Relaxed surfaces of CaBi4O9 (P2/c)

Miller indices refer to the conventional cell with roughly a = 8.2 Å, b = 5.7 Å, c = 11.5 Å, beta = 130.0°. A slab's termination, or an adsorbate's site, needn't be the most stable one. Unless it was free, the lattice is the bulk crystal's, which may come from another functional.

A (111) slab (32 Bi, 8 Ca and 72 O atoms), relaxed in r2SCAN+rVV10:
112
Lattice="9.9489 0 0 -2.7542 12.3921 0 0 0 27.0379" pbc="T T F"
O 6.824 11.049 7.383
O 7.575 1.216 7.582
O 0.634 9.069 7.552
O 5.104 4.269 7.775
O 2.65 6.273 7.754
O 8.413 5.099 7.995
O 3.58 10.283 8.102
O 6.319 7.414 8.212
O 1.32 12.373 8.296
Bi 1.973 0.542 8.523
O 3.169 2.524 8.452
Bi 5.222 11.782 8.493
Ca 5.491 1.816 8.643
Bi 8.879 2.957 8.576
Bi 0.659 6.759 8.568
Bi 7.711 9.453 8.56
Bi 6.538 5.461 8.733
Ca 4.164 8.038 8.703
Bi 1.564 10.374 8.73
Bi 3.197 4.527 8.81
O 1.206 4.777 9.392
O -0.652 10.875 9.38
O 9.514 0.674 9.533
O 6.995 3.375 9.47
O 5.926 10.036 9.616
O 1.924 8.18 9.718
O 4.506 5.864 9.761
O 6.727 0.106 9.921
O 2.001 0.991 10.611
O -0.68 3.119 10.833
O 6.962 5.872 10.788
O 1.91 10.566 10.812
O -0.099 6.675 10.915
O 5.198 1.84 11.146
O 3.167 3.972 11.126
O 4.27 8.166 11.099
O 7.918 8.994 11.199
Bi -0.117 1.161 11.564
Ca 0.92 4.744 11.764
Bi 2.242 8.536 11.77
Ca -0.498 10.868 11.815
Bi 3.284 2.091 11.935
Bi 7.21 3.409 11.865
Bi 4.676 6.128 11.946
Bi 5.915 9.678 11.898
Bi 3.123 12.241 11.898
Bi 8.225 7.091 12.033
O 7.303 11.651 12.147
O 2.519 6.576 12.426
O 3.712 0.145 12.612
O 8.021 1.498 12.591
O 1.241 2.338 12.699
O 6.299 7.583 12.838
O 0.544 8.982 12.76
O 8.478 5.038 12.917
O 3.42 9.708 13.134
O 3.774 2.684 13.904
O -1.283 7.354 14.121
O 0.896 4.809 14.199
O 6.651 3.41 14.278
O 5.954 10.055 14.338
O -0.826 10.894 14.447
O 3.482 12.247 14.425
O 4.676 5.816 14.612
O -0.109 0.741 14.891
Bi -1.031 5.301 15.005
Bi 4.071 0.151 15.14
Bi 1.28 2.714 15.14
Bi 2.519 6.264 15.092
Bi 3.911 10.301 15.103
Ca 7.693 1.524 15.223
Bi -0.015 8.983 15.173
Bi 4.953 3.856 15.268
Ca 6.275 7.648 15.274
Bi 7.312 11.231 15.474
O -0.723 3.399 15.839
O 2.925 4.227 15.939
O 4.028 8.42 15.911
O 1.997 10.552 15.891
O 7.294 5.717 16.123
O 5.285 1.827 16.226
O 0.233 6.52 16.249
O 7.874 9.273 16.205
O 5.193 11.401 16.427
O 0.468 12.286 17.117
O 5.271 4.212 17.32
O 2.689 6.528 17.277
O 1.268 2.356 17.422
O -2.319 11.718 17.505
O 5.989 7.615 17.646
O 0.199 9.018 17.568
O 7.847 1.517 17.658
Bi 3.997 7.865 18.228
Bi 5.631 2.018 18.307
Ca 3.031 4.354 18.335
Bi 0.657 6.931 18.305
Ca 1.704 10.576 18.395
Bi 1.973 0.61 18.545
Bi -0.516 2.939 18.478
Bi 6.536 5.633 18.47
Bi -1.685 9.435 18.462
Bi 5.222 11.85 18.514
O 4.026 9.869 18.586
O 5.875 0.019 18.742
O 0.876 4.978 18.826
O 3.615 2.109 18.936
O -1.218 7.293 19.043
O 4.545 6.119 19.284
O 2.091 8.123 19.263
O 6.561 3.323 19.486
O -0.38 11.177 19.456
O 0.371 1.343 19.654

A (11-1) slab (24 Bi, 6 Ca and 54 O atoms), relaxed in r2SCAN+rVV10:
84
Lattice="8.7719 0 0 -0.8423 9.9132 0 0 0 29.0403" pbc="T T F"
O 1.386 0.446 7.762
Ca 1.907 2.619 7.836
O 0.152 3.995 8.114
O 2.907 4.807 8.081
Bi 5.492 1.052 8.618
Bi 1.064 6.083 8.647
O 4.118 8.811 8.672
O 6.162 3.379 8.877
O 3.716 2.444 9.188
O -0.546 7.84 9.248
O 7.575 1.177 9.344
Bi 4.477 4.544 9.367
Bi -0.227 9.902 9.522
Bi 8.078 3.346 9.885
O 5.698 6.007 9.942
O 1.112 2.149 10.089
O 2.555 6.683 10.201
O 0.177 5.269 10.438
Bi 3.443 8.525 10.545
O 1.609 9.586 10.615
O 5.052 0.685 10.697
Bi 7.233 7.164 11.1
Bi 3.046 2.079 11.311
O 3.753 4.166 11.269
O 7.722 9.403 11.398
O 7.176 3.08 11.659
O 5.158 8.18 11.727
Ca 6.81 0.827 12.247
Ca 1.969 5.638 12.205
O 1.495 3.422 12.595
O 2.765 8.216 12.679
O 0.19 7.13 12.782
Bi 5.598 4.297 13.145
Bi 0.852 9.273 13.185
O 4.957 2.158 13.283
O 3.795 5.822 13.714
O 6.381 6.731 13.66
Bi 4.544 7.823 13.811
O 8.59 1.269 13.919
O 5.528 9.54 14.232
Bi 0.561 3.188 14.339
O 7.587 4.364 14.314
O 1.185 5.349 14.727
Bi 8.211 6.525 14.701
O 3.243 0.173 14.808
O 0.182 8.444 15.121
Bi 4.228 1.89 15.229
O 4.977 3.891 15.326
O 2.391 2.982 15.381
O 3.815 7.555 15.757
Bi 7.92 0.44 15.855
Bi 3.174 5.416 15.895
O -0.19 2.583 16.258
O 6.007 1.497 16.361
O 7.277 6.291 16.446
Ca 6.802 4.075 16.836
Ca 1.962 8.886 16.794
O 3.614 1.533 17.314
O 1.596 6.633 17.382
O 1.05 0.311 17.643
Bi 5.725 7.634 17.73
O 5.019 5.547 17.772
Bi 1.539 2.549 17.94
O 3.72 9.028 18.344
O 7.163 0.127 18.425
Bi 5.329 1.188 18.495
O -0.177 4.444 18.602
O 6.216 3.03 18.84
O 7.659 7.564 18.951
O 3.074 3.706 19.098
Bi 0.694 6.367 19.155
Bi -0.616 9.724 19.518
Bi 4.294 5.169 19.673
O 1.197 8.536 19.696
O 0.546 1.873 19.793
O 5.056 7.269 19.852
O 2.61 6.334 20.163
O 4.654 0.902 20.368
Bi 7.708 3.63 20.393
Bi 3.279 8.661 20.422
O -0.152 5.719 20.926
O 5.865 4.906 20.96
Ca 6.865 7.094 21.205
O 7.385 9.267 21.278

A (110) slab (24 Bi, 6 Ca and 54 O atoms), relaxed in r2SCAN+rVV10 with the first 34 atoms held:
84
Lattice="9.9489 0 0 3.9687 9.6587 0 0 0 27.7909" pbc="T T F"
Bi 1.325 3.139 11.501
O 6.102 0.137 11.717
O 3.017 4.908 11.841
O 9.875 1.165 11.902
Ca 7.673 1.931 11.918
O 9.217 3.914 11.867
O 5.948 8.571 12.23
O 12.655 7.677 12.251
Bi 4.019 0.69 12.404
O 5.228 2.558 12.861
Bi 10.589 8.185 13.03
Bi 4.071 9.135 12.976
O 5.464 5.104 13.144
Bi 6.673 6.971 13.602
O 8.712 8.749 13.775
O 11.955 9.643 13.755
O 11.423 3.747 14.139
Ca 3.019 5.73 14.088
O 10.766 6.496 14.104
O 7.674 2.754 14.165
O 4.589 7.524 14.289
Bi 9.367 4.522 14.505
O 3.379 1.402 14.662
Bi 5.735 3.485 14.705
O 0.52 0.582 14.759
Bi 1.73 2.179 15.508
O 6.946 5.082 15.454
O 4.087 4.262 15.551
Bi 8.048 1.142 15.708
O 6.845 7.798 15.924
O 9.74 2.91 16.048
O 5.991 1.917 16.074
O 10.617 8.826 16.109
Ca 8.415 9.592 16.125
O 9.308 1.781 7.362
O 2.888 2.991 7.537
Ca 10.719 3.635 7.914
O 5.265 0.967 8.22
O 5.924 9.611 8.174
Bi 7.233 2.622 8.368
Bi 3.333 1.47 8.726
O 8.638 4.181 8.775
Bi 9.936 0.552 8.86
O 8.566 7.031 9.056
Bi 9.743 8.834 9.549
O 8.031 1.121 9.643
O 1.185 2.056 9.593
O 3.967 8.397 9.684
O 10.973 4.797 9.929
Ca 6.289 7.68 9.886
O 4.763 5.795 10.029
O 7.795 9.49 10.172
Bi 2.672 6.477 10.349
O 6.582 3.324 10.398
Bi 8.928 5.459 10.415
O 3.717 2.599 10.523
Bi 4.96 4.17 11.291
O 10.203 7.089 11.253
O 7.322 6.2 11.438
O 9.44 5.768 16.445
O 2.923 6.726 16.436
Bi 4.813 8.239 16.511
O 2.069 0.482 17.036
O 2.216 3.119 17.278
Bi 7.43 6.19 17.267
Bi 10.904 7.219 17.268
O 13.327 9.308 17.411
Bi 3.43 4.86 17.823
O 5.421 6.745 17.849
O 8.019 1.834 18.11
O 8.701 7.668 18.068
Ca 9.75 3.734 18.19
O 4.678 0.795 18.295
O 11.384 5.521 18.395
O 7.637 4.653 18.509
Bi 6.025 2.496 18.693
Bi 2.488 1.492 18.941
O 11.124 8.424 18.95
O 10.508 1.929 19.384
Bi 8.638 0.359 19.467
O 3.592 3.123 19.487
Bi 9.029 9.019 19.871
O 6.867 9.577 20.118
O 6.558 1.119 20.229

A (010) slab (16 Bi, 4 Ca and 36 O atoms), relaxed in r2SCAN+rVV10:
56
Lattice="8.1784 0 0 0.9034 8.7252 0 0 0 25.8612" pbc="T T F"
O 2.021 4.823 7.562
O 3.423 8.264 7.562
O 8.055 1.258 7.678
O 4.665 3.105 7.678
Bi 8.577 5.553 8.73
Bi 5.046 7.534 8.73
Bi 1.24 0.461 8.838
Ca 6.36 2.181 8.77
Bi 3.301 3.902 8.838
O 2.27 2.181 9.589
O 4.421 5.583 9.62
O 1.023 7.505 9.62
O 5.347 0.442 9.942
O 7.372 3.92 9.942
O 1.774 4.833 10.221
O 3.671 8.254 10.221
O 6.811 6.544 10.487
O 8.013 1.209 10.562
O 4.706 3.153 10.562
Bi 5.826 4.81 11.205
Bi 7.796 8.278 11.205
Bi 3.89 1.285 11.533
Bi 0.651 3.078 11.533
Ca 2.722 6.544 11.572
O 4.74 5.884 12.51
O 8.883 7.203 12.51
O 5.599 0.401 12.625
O 7.12 3.962 12.625
O 1.961 4.763 13.236
O 3.483 8.324 13.236
O 0.199 1.522 13.351
O 4.342 2.841 13.351
Ca 6.36 2.181 14.289
Bi 8.43 5.648 14.328
Bi 5.192 7.44 14.328
Bi 1.285 0.447 14.656
Bi 3.255 3.915 14.656
O 4.376 5.572 15.299
O 1.068 7.516 15.299
O 2.27 2.181 15.374
O 5.411 0.471 15.64
O 7.308 3.892 15.64
O 1.709 4.805 15.919
O 3.735 8.283 15.919
O 8.058 1.22 16.242
O 4.661 3.142 16.242
O 6.811 6.544 16.272
Bi 5.781 4.823 17.023
Bi 7.842 8.264 17.023
Bi 4.036 1.191 17.131
Bi 0.505 3.172 17.131
Ca 2.722 6.544 17.091
O 4.417 5.62 18.183
O 1.027 7.468 18.183
O 5.659 0.461 18.3
O 7.06 3.902 18.3

A (001) slab (32 Bi, 8 Ca and 72 O atoms), relaxed in r2SCAN+rVV10 with the first 60 atoms held:
112
Lattice="8.1784 0 0 0 11.3307 0 0 0 32.4704" pbc="T T F"
O 2.27 3.3 11.873
Ca 6.36 4.294 11.873
O 2.27 8.966 11.873
Ca 6.36 9.959 11.873
O 4.371 5.29 12.571
O 4.371 10.955 12.571
Bi 0.632 1.415 12.785
O 4.682 2.422 12.843
Bi 0.632 7.08 12.785
O 4.682 8.087 12.843
O 7.119 0.245 13.642
O 7.316 2.916 13.579
Bi 3.261 3.997 13.636
O 7.119 5.91 13.642
O 7.316 8.581 13.579
Bi 3.261 9.662 13.636
Bi 5.821 1.668 14.471
O 1.766 2.749 14.528
O 1.963 5.421 14.466
Bi 5.821 7.334 14.471
O 1.766 8.415 14.528
O 1.963 11.086 14.466
O 4.4 3.244 15.264
Bi 0.272 4.251 15.323
O 4.4 8.909 15.264
Bi 0.272 9.916 15.323
O 4.711 0.376 15.536
O 4.711 6.041 15.536
Ca 2.722 1.372 16.235
O 6.811 2.365 16.235
Ca 2.722 7.037 16.235
O 6.811 8.03 16.235
O 0.733 0.376 16.934
O 0.733 6.041 16.934
Bi 5.173 4.251 17.147
Bi 5.173 9.916 17.147
O 1.044 3.244 17.206
O 1.044 8.909 17.206
O 3.678 2.749 17.942
O 3.678 8.415 17.942
Bi 7.802 1.668 17.999
O 3.481 5.421 18.005
Bi 7.802 7.334 17.999
O 3.481 11.086 18.005
O 6.504 0.245 18.828
Bi 2.183 3.997 18.834
O 6.504 5.91 18.828
Bi 2.183 9.662 18.834
O 6.307 2.916 18.891
O 6.307 8.581 18.891
O 0.762 2.422 19.627
O 0.762 8.087 19.627
Bi 4.812 1.415 19.686
Bi 4.812 7.08 19.686
O 1.074 5.29 19.899
O 1.074 10.955 19.899
O 3.174 3.3 20.598
Ca 7.263 4.294 20.598
O 3.174 8.966 20.598
Ca 7.263 9.959 20.598
O 5.788 1.912 7.712
O 7.563 6.257 7.829
Ca 1.554 7 7.855
O 0.133 3.22 8.425
Bi 4.777 3.702 8.438
O 0.327 0.007 8.604
Bi 4.548 9.929 8.589
O 2.801 8.682 8.674
O 0.251 8.465 8.999
Bi 7.222 1.518 9.156
O 3.032 2.725 9.18
O 2.47 5.503 9.234
Bi 7.071 6.906 9.629
O 3.1 11.03 9.672
Bi 1.383 3.885 9.945
O 5.316 8.464 9.895
Bi 1.342 9.944 9.945
O 5.777 0.16 10.082
O 5.421 5.724 10.091
O 5.631 2.912 10.173
O 0.046 5.324 10.775
O 0 2.335 10.874
Bi 4.051 1.365 10.953
Bi 3.869 6.991 10.996
O 7.323 7.795 11.387
O 0.264 10.829 11.402
O 6.3 2.13 21.083
O 5.18 5.164 21.068
Bi 1.575 1.325 21.475
Bi 1.393 7.03 21.517
O 5.445 8.001 21.596
O 5.398 10.989 21.695
O 7.991 8.577 22.297
O 0.023 0.059 22.38
O 7.846 5.825 22.388
Bi 4.103 4.279 22.525
Bi 4.062 9.55 22.526
O 0.128 2.799 22.576
Bi 6.552 1.24 22.842
O 2.344 5.365 22.799
O 2.974 11.168 23.237
Bi 6.4 7.184 23.314
O 2.412 8.391 23.29
O 5.193 2.799 23.472
O 2.643 3.017 23.796
Bi 0.896 4.264 23.881
O 5.118 5.673 23.867
O 5.312 8.885 24.046
Bi 0.667 9.367 24.032
O 6.06 0.591 24.642
Ca 3.89 1.335 24.616
O 7.835 7.577 24.759

A (010) slab (24 Bi, 6 Ca and 54 O atoms), relaxed in r2SCAN+rVV10 with the first 36 atoms held:
84
Lattice="8.1784 0 0 0.9034 8.7252 0 0 0 31.5265" pbc="T T F"
O 4.711 5.845 12.555
O 8.912 7.243 12.555
O 5.601 0.412 12.686
O 7.119 3.951 12.686
O 1.963 4.775 13.175
O 3.481 8.313 13.175
O 0.17 1.482 13.306
O 4.371 2.88 13.306
Ca 6.36 2.181 14.302
Bi 8.45 5.632 14.345
Bi 5.173 7.456 14.345
Bi 1.28 0.418 14.599
Bi 3.261 3.945 14.599
O 2.27 2.181 15.296
O 4.4 5.573 15.352
O 1.044 7.515 15.352
O 5.403 0.475 15.68
O 7.316 3.888 15.68
O 1.766 4.837 15.847
O 3.678 8.251 15.847
O 8.037 1.211 16.174
O 4.682 3.152 16.174
O 6.811 6.544 16.231
Bi 5.821 4.78 16.927
Bi 7.802 8.308 16.927
Bi 3.909 1.269 17.181
Bi 0.632 3.094 17.181
Ca 2.722 6.544 17.224
O 4.711 5.845 18.22
O 8.912 7.243 18.22
O 5.601 0.412 18.351
O 7.119 3.951 18.351
O 1.963 4.775 18.841
O 3.481 8.313 18.841
O 0.17 1.482 18.972
O 4.371 2.88 18.972
O 2.019 4.838 7.579
O 3.425 8.25 7.579
O 8.051 1.25 7.689
O 4.668 3.112 7.689
Ca 6.36 2.181 8.792
Bi 8.576 5.561 8.753
Bi 5.047 7.527 8.753
Bi 1.238 0.456 8.851
Bi 3.302 3.906 8.851
O 2.27 2.181 9.596
O 4.421 5.587 9.649
O 1.023 7.501 9.649
O 5.354 0.439 9.98
O 7.365 3.923 9.98
O 1.769 4.828 10.23
O 3.675 8.26 10.23
O 8.009 1.211 10.561
O 4.71 3.151 10.561
O 6.811 6.544 10.559
Bi 5.822 4.796 11.252
Bi 7.801 8.292 11.252
Bi 3.891 1.279 11.543
Bi 0.65 3.084 11.543
Ca 2.722 6.544 11.566
Ca 6.36 2.181 19.96
Bi 8.432 5.641 19.983
Bi 5.191 7.446 19.983
Bi 1.281 0.433 20.274
Bi 3.26 3.929 20.274
O 2.27 2.181 20.968
O 4.372 5.574 20.965
O 1.073 7.514 20.965
O 5.407 0.465 21.296
O 7.312 3.898 21.296
O 1.717 4.802 21.546
O 3.728 8.286 21.546
O 8.058 1.224 21.878
O 4.661 3.138 21.878
O 6.811 6.544 21.93
Bi 5.779 4.819 22.675
Ca 2.722 6.544 22.735
Bi 7.843 8.269 22.675
Bi 4.035 1.199 22.773
Bi 0.506 3.164 22.773
O 4.414 5.613 23.837
O 1.031 7.475 23.837
O 5.657 0.476 23.947
O 7.062 3.887 23.947

A (11-1) slab (40 Bi, 10 Ca and 90 O atoms), relaxed in r2SCAN+rVV10 with the first 56 atoms held:
140
Lattice="8.7719 0 0 -0.8423 9.9132 0 0 0 38.3383" pbc="T T F"
O 1.19 5.309 14.706
O 3.315 0.128 14.819
Bi -0.547 6.531 14.772
Bi 4.26 1.863 15.186
O 0.144 8.474 15.154
O 2.404 2.92 15.299
O 4.993 3.872 15.308
O 3.82 7.534 15.809
Bi 7.949 0.454 15.858
Bi 3.142 5.413 15.861
O -0.186 2.599 16.194
O 5.997 1.501 16.356
O 7.28 6.274 16.527
Ca 1.982 8.928 16.808
Ca 6.789 4.023 16.881
O 1.492 6.677 17.163
O 3.617 1.536 17.333
O 1.029 0.438 17.495
Bi 1.665 2.583 17.831
Bi 5.63 7.538 17.828
O 4.951 5.416 17.88
O 7.211 0.117 18.391
O 3.779 9.079 18.382
Bi 5.354 1.175 18.503
O -0.144 4.476 18.535
O 6.299 2.909 18.87
Bi 0.547 6.419 18.917
O 7.582 7.642 18.983
O 1.19 8.547 19.355
Bi -0.547 9.769 19.421
O 3.315 3.366 19.468
O 0.987 1.799 19.803
Bi 4.26 5.101 19.835
O 2.404 6.158 19.948
O 4.993 7.109 19.957
O 4.663 0.859 20.458
Bi 7.949 3.692 20.507
Bi 3.142 8.65 20.51
O -0.186 5.837 20.843
O 5.997 4.739 21.005
O 7.28 9.512 21.176
Ca 2.825 2.253 21.457
Ca 6.789 7.26 21.53
O 2.334 0.001 21.812
O 3.617 4.774 21.982
O 1.029 3.676 22.144
Bi 6.472 0.863 22.477
Bi 1.665 5.821 22.48
O 4.951 8.654 22.529
O 4.621 2.404 23.031
O 7.211 3.355 23.04
Bi 5.354 4.412 23.152
O -0.144 7.714 23.184
O 6.299 6.147 23.519
O 8.425 0.966 23.632
Bi 0.547 9.657 23.566
O 1.368 0.428 7.778
Ca 1.913 2.599 7.847
O 0.16 3.974 8.134
O 2.907 4.797 8.088
Bi 5.502 1.05 8.635
Bi 1.058 6.073 8.65
O 4.084 8.827 8.669
O 6.176 3.384 8.928
O 3.732 2.438 9.189
O -0.561 7.823 9.275
O 7.575 1.158 9.413
Bi 4.485 4.554 9.367
Bi -0.222 9.882 9.548
O 5.657 6.084 9.847
Bi 8.102 3.332 9.916
O 1.128 2.13 10.096
O 2.54 6.684 10.198
O 0.175 5.269 10.446
Bi 3.452 8.512 10.553
O 1.611 9.578 10.639
O 5.053 0.674 10.707
Bi 7.217 7.134 11.116
Bi 3.069 2.085 11.317
O 3.76 4.181 11.261
O 7.74 9.368 11.432
O 7.212 3.083 11.697
O 5.165 8.154 11.734
Ca 6.822 0.819 12.236
Ca 1.965 5.653 12.207
O 1.485 3.438 12.551
O 2.768 8.197 12.679
O 0.185 7.126 12.833
O 4.975 2.171 13.247
Bi 5.617 4.315 13.167
Bi 0.831 9.254 13.178
O 3.783 5.835 13.732
O 6.374 6.751 13.748
Bi 4.536 7.841 13.843
O 8.612 1.246 13.882
O 5.483 9.573 14.222
Bi 0.545 3.177 14.287
O 7.589 4.393 14.307
O 2.026 1.882 24.031
Bi 0.298 3.098 24.051
O 3.289 6.615 24.117
O 1.002 5.029 24.457
Bi 4.235 8.348 24.495
O 5.831 0.44 24.607
O 2.398 9.438 24.59
O 4.639 4.104 25.092
Bi 3.997 1.96 25.171
Bi 7.941 6.934 25.16
O -0.185 9.063 25.505
O 6.004 7.992 25.659
O 8.129 2.838 25.787
Ca 7.65 0.622 26.132
Ca 2.793 5.456 26.103
O 2.402 3.192 26.642
O 3.607 8.034 26.604
O 1.031 6.821 26.906
Bi 6.546 4.191 27.022
O 5.854 2.094 27.077
Bi 1.555 9.055 27.223
O 4.561 5.602 27.631
O 7.161 6.61 27.699
Bi 5.32 7.676 27.785
O 0.667 1.006 27.893
O 6.232 9.504 28.14
O -0.286 4.145 28.243
Bi 1.512 2.943 28.422
O 3.957 0.191 28.491
Bi 0.222 6.306 28.79
O 2.039 5.117 28.926
Bi 5.129 1.721 28.971
O 5.882 3.837 29.15
O 0.561 8.365 29.064
O 3.438 2.891 29.41
Bi 8.556 0.202 29.688
Bi 4.112 5.225 29.703
O 4.688 7.361 29.669
O 0.682 2.301 30.204
O 6.707 1.478 30.25
Ca 7.701 3.676 30.491
O 8.247 5.847 30.56

A (110) slab (40 Bi, 10 Ca and 90 O atoms), relaxed in r2SCAN+rVV10 with the first 56 atoms held:
140
Lattice="9.9489 0 0 3.9687 9.6587 0 0 0 36.2049" pbc="T T F"
O 11.423 3.747 14.139
Ca 3.019 5.73 14.088
O 10.766 6.496 14.104
O 7.674 2.754 14.165
O 4.589 7.524 14.289
Bi 9.367 4.522 14.505
O 3.379 1.402 14.662
Bi 5.735 3.485 14.705
O 0.52 0.582 14.759
Bi 1.73 2.179 15.508
O 6.946 5.082 15.454
O 4.087 4.262 15.551
Bi 8.048 1.142 15.708
O 6.845 7.798 15.924
O 9.74 2.91 16.048
O 5.991 1.917 16.074
O 10.617 8.826 16.109
Ca 8.415 9.592 16.125
O 2.722 6.573 16.437
O 9.429 5.679 16.458
Bi 4.762 8.352 16.611
O 2.002 0.56 17.068
Bi 7.363 6.188 17.237
Bi 10.794 7.138 17.183
O 2.238 3.106 17.351
Bi 3.447 4.973 17.809
O 5.486 6.752 17.982
O 8.728 7.646 17.962
O 8.197 1.75 18.346
Ca 9.742 3.733 18.295
O 7.54 4.499 18.311
O 4.448 0.756 18.372
O 11.312 5.527 18.496
Bi 6.14 2.525 18.712
Bi 2.509 1.487 18.912
O 4.122 9.063 18.869
O 11.211 8.243 18.966
Bi 8.453 0.182 19.715
O 3.72 3.084 19.661
O 10.809 2.265 19.758
Bi 8.791 8.803 19.915
O 3.619 5.801 20.131
O 6.514 0.913 20.255
O 7.391 6.829 20.316
Ca 5.189 7.595 20.332
O 6.734 9.578 20.281
O 9.445 4.576 20.644
O 6.202 3.682 20.665
Bi 11.484 6.354 20.818
O 12.693 8.222 21.275
Bi 4.137 4.19 21.444
Bi 7.568 5.14 21.39
O 8.961 1.109 21.558
Bi 10.169 2.976 22.016
O 2.26 4.754 22.189
O 5.502 5.648 22.169
O 9.294 1.777 7.446
O 2.89 3.01 7.552
Ca 10.709 3.632 7.907
O 5.249 0.983 8.233
O 5.896 9.649 8.249
Bi 7.24 2.61 8.342
O 8.621 4.198 8.748
Bi 3.319 1.492 8.751
Bi 9.921 0.59 9.001
O 8.526 7.054 9.045
O 3.913 8.332 9.547
Bi 9.734 8.855 9.543
O 1.188 2.128 9.625
O 7.98 1.129 9.676
Ca 6.255 7.698 9.849
O 10.958 4.819 9.923
O 4.726 5.787 9.995
O 7.789 9.504 10.189
Bi 12.615 6.5 10.319
O 6.576 3.308 10.392
Bi 8.895 5.477 10.374
O 3.702 2.619 10.55
Bi 4.971 4.187 11.273
O 10.133 7.084 11.266
O 7.228 6.125 11.373
Bi 1.336 3.249 11.527
O 6.091 0.123 11.669
O 9.882 1.007 11.738
O 9.22 3.968 11.84
Ca 7.693 1.926 11.922
O 3.007 4.924 11.858
O 12.655 7.674 12.199
O 5.903 8.504 12.159
Bi 3.999 0.715 12.399
O 5.26 2.56 12.834
Bi 10.578 8.174 13.019
Bi 4.073 9.106 12.993
O 5.425 5.094 13.153
Bi 6.684 6.927 13.516
O 11.954 9.637 13.733
O 8.717 8.771 13.758
O 4.266 2.435 22.395
Ca 6.457 1.707 22.517
O 8.905 9.389 22.475
O 5.136 8.524 22.553
Bi 2.862 0.519 22.887
O 8.069 3.534 22.875
O 10.852 7.092 23.053
Bi 13.194 9.165 23.134
O 8.127 6.102 23.251
O 10.391 1.179 23.881
Bi 9.227 7.902 23.898
O 7.536 0.231 23.975
O 10.443 3.928 24.212
Bi 5.509 6.707 24.292
O 4.12 4.775 24.421
O 7.259 8.531 24.383
Ca 11.97 5.685 24.55
O 3.465 7.679 24.595
O 6.088 2.443 24.75
Bi 8.489 4.482 24.824
O 2.933 1.757 24.86
O 9.591 6.229 25.488
Bi 0.931 2.241 25.651
Bi 4.36 3.179 25.669
O 6.824 5.135 25.745
O 9.617 8.848 25.705
O 8.89 2.88 26.122
Bi 6.816 0.974 26.207
O 2.204 3.706 26.469
O 5.522 7.463 26.505
Ca 7.233 9.414 26.562
O 12.161 6.484 26.748
O 1.125 0.686 26.884
O 4.827 1.565 26.949
Bi 3.515 8.198 27.169
O 4.615 4.493 27.28
Bi 9.945 7.205 27.418
O 7.992 7.596 27.778
Bi 6.128 5.989 27.877
O 11.089 8.781 27.939
Bi 2.569 5.031 28.285
O 10.35 5.587 28.538
O 4.127 6.777 28.669
